Relaxed structures from a DFT study of one impact of a neutral 25 eV Ar atom on a rearranged form of amorphous Si3N4 with F and NH; incident along the normal, on a line that passes 0.33 Å from H 1.0 Å below the top and 0.78 Å from N 1.8 Å below the top

They can include metastable forms, forms that only their symmetry keeps from distorting, and reference structures, such as a clean host or a free molecule. Many lattices were held, and may come from another functional. Learned potentials proposed many of the starting structures, and made any amorphous part.

A slab (10 F, 36 H, 82 N and 62 Si atoms), relaxed in r2SCAN with the first 54 atoms held:
190
Lattice="-10.1355 10.8538 0 -11.3213 -10.8538 0 0 0 22.8" pbc="T T F"
H -9.133 -6.306 2
H -8.54 4.547 2
H -11.556 -6.593 2.169
H -15.703 2.331 2.18
H -4.975 2.331 2.18
H -10.963 4.261 2.169
H -18.052 -3.519 2.398
H -7.324 -3.519 2.398
H -15.069 -2.802 2.417
H -4.34 -2.802 2.417
H -17.973 2.948 2.589
H -7.245 2.948 2.589
H -15.792 -0.397 2.727
H -5.063 -0.397 2.727
H -16.229 4.859 2.786
H -5.5 4.859 2.786
Si -10.314 -6.276 2.898
Si -9.721 4.578 2.898
H -9.366 -2.286 3.009
H -8.773 8.568 3.009
H -11.715 -9.051 3.179
H -11.122 1.802 3.179
N -7.587 -3.935 3.282
N -6.995 6.919 3.282
N -13.239 -4.598 3.483
H -19.083 -0.472 3.474
H -8.355 -0.472 3.474
Si -16.265 1.868 3.478
Si -5.536 1.868 3.478
N -17.746 2.662 3.536
N -7.018 2.662 3.536
N -12.646 6.255 3.483
H -10.863 -1.938 3.608
N -15.983 0.144 3.553
N -5.254 0.144 3.553
H -12.725 0.884 3.606
H -1.996 0.884 3.606
H -10.27 8.916 3.608
N -10.362 -4.662 3.706
Si -14.621 -3.364 3.714
Si -3.893 -3.364 3.714
N -9.769 6.191 3.706
N -13.318 0.096 3.828
N -2.59 0.096 3.828
Si -6.53 -5.104 3.882
Si -9.091 -3.468 3.867
Si -5.938 5.75 3.882
Si -8.498 7.385 3.867
N -11.715 -2.3 4.019
N -11.122 8.554 4.019
N -10.128 -7.307 4.276
N -9.535 3.546 4.276
N -18.792 -0.411 4.433
N -8.064 -0.411 4.433
Si -11.818 -3.997 4.266
Si -11.225 6.857 4.266
Si -11.457 -8.441 4.524
N -15.896 -4.222 4.543
N -5.168 -4.222 4.543
Si -10.864 2.412 4.524
Si -14.772 0.469 4.647
Si -4.044 0.469 4.647
N -12.943 -7.502 4.743
N -12.35 3.352 4.743
Si -8.426 -7.434 4.803
Si -13.33 -5.804 4.814
N -14.241 -2.115 4.794
N -3.513 -2.115 4.794
Si -12.764 -1.193 4.81
Si -2.035 -1.193 4.81
N -15.078 2.167 4.778
N -4.35 2.167 4.778
Si -7.833 3.419 4.803
Si -12.737 5.05 4.814
N -7.437 -6.002 5.113
N -6.844 4.852 5.113
N -10.873 -9.762 5.606
N -8.938 -3.026 5.575
Si -18.578 -1.61 5.639
Si -7.849 -1.61 5.639
Si -19.29 0.791 5.601
Si -8.561 0.791 5.601
N -10.281 1.092 5.606
Si -13.867 3.037 5.635
Si -3.138 3.037 5.635
N -8.345 7.827 5.575
N -12.233 -4.854 5.727
N -11.64 6 5.727
N -14.725 -6.111 5.849
N -14.132 4.743 5.849
N -18.403 2.223 6.032
N -7.675 2.223 6.032
N -17.035 -2.126 6.095
N -6.307 -2.126 6.095
Si -15.353 -1.832 6.085
Si -4.624 -1.832 6.085
Si -15.571 -4.623 6.223
Si -4.842 -4.623 6.223
N -15.029 -0.136 6.262
N -4.3 -0.136 6.262
N -12.441 -0.488 6.412
N -1.713 -0.488 6.412
Si -7.324 -5.783 6.84
N -18.925 -0.356 6.813
N -8.197 -0.356 6.813
Si -6.731 5.071 6.84
Si -10.926 0.069 7.006
Si -0.198 0.069 7.006
N -13.255 2.133 6.997
N -2.526 2.132 6.996
N -14.887 -3.195 7.095
N -4.159 -3.195 7.095
Si -9.331 -3.804 7.161
Si -13.702 0.436 7.172
Si -2.974 0.435 7.172
Si -8.739 7.05 7.161
N -8.938 -5.528 7.348
N -16.974 -4.548 7.258
N -6.246 -4.548 7.258
N -8.345 5.326 7.348
Si -12.019 -5.18 7.373
Si -11.426 5.674 7.373
N -16.777 3.705 7.592
N -6.048 3.705 7.592
N -11.471 -6.814 7.709
Si -17.281 -2.853 7.709
Si -6.553 -2.853 7.709
Si -17.789 2.372 7.682
Si -7.06 2.372 7.681
N -10.878 4.04 7.709
N -10.937 -3.929 7.816
N -10.345 6.925 7.816
N -10.52 -1.329 7.921
N -9.928 9.524 7.921
Si -12.509 -8.187 8.03
Si -11.916 2.667 8.03
N -8.243 -2.838 8.197
N -7.65 8.016 8.197
N -11.544 -9.587 8.307
Si -9.85 -6.647 8.345
Si -18.054 -0.257 8.266
Si -7.326 -0.257 8.266
N -10.951 1.266 8.307
Si -9.257 4.207 8.345
N -13.425 -5.072 8.362
N -16.989 1.062 8.391
N -6.26 1.062 8.391
H -16.204 3.919 8.405
H -5.476 3.919 8.405
N -12.832 5.782 8.362
N -9.121 -8.203 8.612
Si -14.184 -3.583 8.608
N -8.528 2.651 8.612
Si -13.591 7.271 8.608
N -16.803 -1.427 8.675
N -6.074 -1.427 8.675
Si -11.412 -2.563 8.752
N -14.202 0.161 8.8
N -3.473 0.161 8.8
Si -10.819 8.291 8.752
H -13.435 -5.734 9.135
N -13.045 -2.463 9.138
Si -9.268 -1.643 9.073
Si -15.867 -0.022 9.15
Si -5.139 -0.022 9.15
H -12.842 5.12 9.135
N -12.452 8.39 9.138
Si -8.675 9.211 9.073
Si -10.09 -9.487 9.3
Si -9.497 1.367 9.3
F -13.278 -7.85 9.405
H -13.373 -1.525 9.376
H -2.645 -1.525 9.376
N -19.304 -0.112 9.441
N -8.575 -0.112 9.441
F -12.686 3.004 9.405
H -13.692 0.636 9.547
H -2.963 0.636 9.547
F -15.296 -3.745 9.748
F -4.567 -3.745 9.749
F -9.981 -5.974 9.793
F -9.389 4.879 9.793
N -10.348 -2.407 10.123
N -9.755 8.447 10.123
F -15.925 0.138 10.733
F -5.196 0.138 10.733
F -10.565 -9.067 10.754
H -10.144 -3.158 10.771
F -9.972 1.787 10.754
H -9.551 7.695 10.771
